Relaxed structures: Pm-3m BaSnO3(110) on C2/c Ba2ZnO3(010)

3 cells of BaSnO3(110) on 1 of Ba2ZnO3(010), with [1-10] along [100]; the film is strained by +3.7% and −2.7% in the plane and −0.1% along its normal. The learned potential PET-MAD placed the film on the substrate, for up to three pairs of terminations. DFT then relaxed up to 6 Å on each side of the interface, with the rest of the substrate held and the rest of the film rigid, and the same atoms of each slab alone.

The interface (53 Ba, 111 O, 21 Sn and 16 Zn atoms), relaxed in r2SCAN+rVV10:
201
Lattice="5.8028 0 0 0.759 12.5339 0 0 0 57.6" pbc="T T F"
Ba 4.804 8.129 7.176
Ba 2.134 10.672 7.175
O 1.474 7.99 7.494
O 5.465 10.808 7.494
Ba 4.388 0.98 8.133
Ba 1.785 5.284 8.135
O 1.618 0.32 8.339
O 4.557 5.946 8.338
O 5.987 3.131 8.575
O 3.471 9.397 9.3
Zn 1.495 1.993 9.387
O 3.088 3.132 9.418
Zn 4.681 4.274 9.386
Zn 1.825 8.302 9.399
Zn 5.116 10.499 9.4
O 1.907 6.648 10.446
O 5.025 12.152 10.447
O 0.571 9.403 10.511
Ba 4.738 7.176 10.639
Ba 2.203 11.625 10.639
O 1.235 1.633 11.366
O 4.941 4.633 11.365
Ba 4.396 1.945 11.692
Ba 1.786 4.323 11.693
Ba 1.842 8.181 12.758
Ba 5.099 10.62 12.758
O 4.442 7.933 13.144
O 2.5 10.868 13.144
Ba 1.459 0.943 13.906
Ba 4.723 5.324 13.906
O 4.507 0.431 13.965
O 3.091 3.134 14.006
O 1.676 5.836 13.965
Zn 4.353 2.047 15.106
O 0.19 3.134 15.116
Zn 1.829 4.22 15.106
Zn 4.733 8.314 15.06
O 0.569 9.4 15.05
Zn 2.209 10.487 15.06
O 4.886 6.698 16.201
O 3.471 9.4 16.16
O 2.055 12.103 16.201
Ba 1.839 7.21 16.26
Ba 5.103 11.591 16.26
O 4.062 1.666 17.022
O 2.12 4.601 17.022
Ba 1.462 1.914 17.408
Ba 4.72 4.353 17.408
Ba 4.743 8.181 18.422
Ba 2.198 10.62 18.422
O 1.54 7.933 18.808
O 5.401 10.868 18.808
O 1.605 0.431 19.629
Ba 4.361 0.943 19.57
Ba 1.822 5.324 19.57
O 4.577 5.836 19.629
O 0.19 3.134 19.67
Zn 1.831 8.314 20.724
O 3.471 9.4 20.714
Zn 5.11 10.487 20.724
Zn 1.452 2.047 20.77
O 3.091 3.134 20.78
Zn 4.731 4.22 20.77
O 0.569 9.4 21.824
O 1.985 6.698 21.865
Ba 4.74 7.21 21.924
Ba 2.201 11.591 21.924
O 4.957 12.103 21.865
O 1.161 1.666 22.686
O 5.022 4.601 22.686
Ba 4.364 1.914 23.072
Ba 1.818 4.353 23.072
Ba 1.852 8.186 24.154
Ba 5.09 10.618 24.165
O 4.501 7.935 24.464
O 2.429 10.859 24.464
Ba 1.486 0.895 25.169
Ba 4.709 5.355 25.199
O 4.466 0.42 25.325
O 3.074 3.161 25.385
O 1.732 5.902 25.418
Zn 4.365 2.036 26.417
O 0.206 3.169 26.422
Zn 4.712 8.281 26.429
O 6.346 9.394 26.386
Zn 2.187 10.495 26.424
Zn 1.846 4.29 26.492
O 3.441 9.382 27.342
O 4.853 6.624 27.424
O 2.012 12.135 27.417
Ba 1.691 7.244 27.82
Ba 5.233 11.547 27.889
O 4.039 1.722 28.303
Ba 1.482 1.875 28.422
O 2.101 4.579 28.486
Ba 4.756 4.41 28.633
O 6.468 11.002 30.416
O 0.604 6.892 30.457
O 0.364 2.593 30.607
Ba 1.759 4.744 31.315
O 4.531 4.762 31.484
Ba 1.939 8.937 31.657
Ba 1.407 0.504 31.828
O 4.176 0.579 31.824
Sn 4.613 2.632 31.807
Sn 4.916 6.872 31.752
O 4.703 8.944 31.766
Sn 5.113 11.019 31.812
O 2.941 2.74 32.986
O 3.251 6.788 32.985
O 3.492 10.997 33.05
O 6.154 6.848 33.326
O 6.449 11.026 33.312
O 5.836 2.637 33.393
O 1.567 0.576 34.608
Sn 1.658 2.697 34.636
Sn 1.923 6.821 34.621
O 2.065 8.917 34.602
Ba 4.423 0.594 34.717
O 1.798 4.757 34.68
Ba 4.683 4.777 34.673
Ba 4.93 8.916 34.688
Sn 2.173 11.004 34.665
O 0.22 2.667 36.104
O 3.122 2.667 36.104
O 0.473 6.845 36.104
O 3.374 6.845 36.104
O 0.726 11.023 36.104
O 3.628 11.023 36.104
Ba 1.544 0.578 37.56
O 4.446 0.578 37.56
Sn 4.572 2.667 37.56
Ba 1.797 4.756 37.56
O 4.699 4.756 37.56
Sn 4.825 6.845 37.56
Ba 2.05 8.934 37.56
O 4.952 8.934 37.56
Sn 5.078 11.023 37.56
O 0.22 2.667 39.016
O 3.122 2.667 39.016
O 0.473 6.845 39.016
O 3.374 6.845 39.016
O 0.726 11.023 39.016
O 3.628 11.023 39.016
O 1.544 0.578 40.472
Ba 4.446 0.578 40.472
Sn 1.671 2.667 40.472
O 1.797 4.756 40.472
Ba 4.699 4.756 40.472
Sn 1.924 6.845 40.472
O 2.05 8.934 40.472
Ba 4.952 8.934 40.472
Sn 2.177 11.023 40.472
O 0.22 2.667 41.929
O 3.122 2.667 41.929
O 0.473 6.845 41.929
O 3.374 6.845 41.929
O 0.726 11.023 41.929
O 3.628 11.023 41.929
Ba 1.544 0.578 43.385
O 4.446 0.578 43.385
Sn 4.572 2.667 43.385
Ba 1.797 4.756 43.385
O 4.699 4.756 43.385
Sn 4.825 6.845 43.385
Ba 2.05 8.934 43.385
O 4.952 8.934 43.385
Sn 5.078 11.023 43.385
O 0.22 2.667 44.841
O 3.122 2.667 44.841
O 0.473 6.845 44.841
O 3.374 6.845 44.841
O 0.726 11.023 44.841
O 3.628 11.023 44.841
O 1.56 0.57 46.311
Ba 4.425 0.586 46.252
Sn 1.664 2.66 46.308
O 1.813 4.748 46.311
Ba 4.678 4.764 46.252
Sn 1.917 6.838 46.308
O 2.066 8.926 46.311
Ba 4.931 8.942 46.252
Sn 2.17 11.016 46.308
O 5.868 2.664 47.557
O 6.121 6.842 47.557
O 6.374 11.02 47.557
O 2.937 2.663 47.964
O 3.19 6.841 47.964
O 3.443 11.019 47.964
Sn 4.615 2.661 49.123
Sn 4.869 6.839 49.123
Sn 5.122 11.017 49.123
O 4.179 0.58 49.194
O 4.432 4.758 49.194
O 4.685 8.936 49.194
Ba 1.376 0.508 49.398
Ba 1.629 4.686 49.398
Ba 1.882 8.864 49.398
O 0.281 2.618 50.397
O 0.534 6.796 50.397
O 0.787 10.974 50.397

The strained slab of Pm-3m BaSnO3(110) alone (21 Ba, 63 O and 21 Sn atoms), relaxed in r2SCAN+rVV10:
105
Lattice="5.8028 0 0 0.759 12.5339 0 0 0 33.6" pbc="T T F"
O 0.311 2.62 6.887
O 0.564 6.798 6.887
O 0.818 10.976 6.887
Ba 1.41 0.519 7.872
Ba 1.663 4.697 7.875
Ba 1.915 8.875 7.874
O 4.223 0.587 8.089
O 4.475 4.765 8.09
O 4.728 8.943 8.09
Sn 4.647 2.669 8.15
Sn 4.9 6.847 8.15
Sn 5.153 11.025 8.15
O 2.983 2.673 9.33
O 3.235 6.852 9.329
O 3.488 11.03 9.329
O 5.901 2.671 9.717
O 6.154 6.848 9.717
O 6.407 11.026 9.717
O 1.582 0.579 10.972
Ba 4.448 0.593 11.01
Sn 1.691 2.669 10.963
O 1.835 4.757 10.971
Ba 4.701 4.771 11.01
Sn 1.944 6.847 10.963
O 2.088 8.935 10.971
Ba 4.954 8.949 11.01
Sn 2.197 11.025 10.963
O 0.243 2.674 12.432
O 3.145 2.674 12.432
O 0.496 6.852 12.432
O 3.398 6.852 12.432
O 0.749 11.03 12.432
O 3.651 11.03 12.432
Ba 1.567 0.585 13.888
O 4.469 0.585 13.888
Sn 4.595 2.674 13.888
Ba 1.82 4.763 13.888
O 4.722 4.763 13.888
Sn 4.848 6.852 13.888
Ba 2.073 8.941 13.888
O 4.975 8.941 13.888
Sn 5.101 11.03 13.888
O 0.243 2.674 15.345
O 3.145 2.674 15.345
O 0.496 6.852 15.345
O 3.398 6.852 15.345
O 0.749 11.03 15.345
O 3.651 11.03 15.345
O 1.567 0.585 16.801
Ba 4.469 0.585 16.801
Sn 1.694 2.674 16.801
O 1.82 4.763 16.801
Ba 4.722 4.763 16.801
Sn 1.947 6.852 16.801
O 2.073 8.941 16.801
Ba 4.975 8.941 16.801
Sn 2.2 11.03 16.801
O 0.243 2.674 18.257
O 3.145 2.674 18.257
O 0.496 6.852 18.257
O 3.398 6.852 18.257
O 0.749 11.03 18.257
O 3.651 11.03 18.257
Ba 1.567 0.585 19.713
O 4.469 0.585 19.713
Sn 4.595 2.674 19.713
Ba 1.82 4.763 19.713
O 4.722 4.763 19.713
Sn 4.848 6.852 19.713
Ba 2.073 8.941 19.713
O 4.975 8.941 19.713
Sn 5.101 11.03 19.713
O 0.243 2.674 21.17
O 3.145 2.674 21.17
O 0.496 6.852 21.17
O 3.398 6.852 21.17
O 0.749 11.03 21.17
O 3.651 11.03 21.17
O 1.583 0.577 22.639
Ba 4.448 0.593 22.58
Sn 1.687 2.667 22.637
O 1.836 4.755 22.639
Ba 4.701 4.771 22.58
Sn 1.94 6.845 22.637
O 2.089 8.933 22.639
Ba 4.954 8.949 22.58
Sn 2.193 11.023 22.637
O 5.891 2.671 23.885
O 6.145 6.849 23.885
O 6.397 11.027 23.885
O 2.96 2.67 24.292
O 3.213 6.847 24.292
O 3.466 11.025 24.292
O 4.202 0.587 25.523
Sn 4.639 2.668 25.451
O 4.455 4.765 25.523
Sn 4.892 6.846 25.451
O 4.708 8.943 25.523
Sn 5.145 11.024 25.451
Ba 1.399 0.515 25.726
Ba 1.652 4.693 25.726
Ba 1.905 8.871 25.726
O 0.304 2.625 26.725
O 0.557 6.803 26.725
O 0.81 10.981 26.725
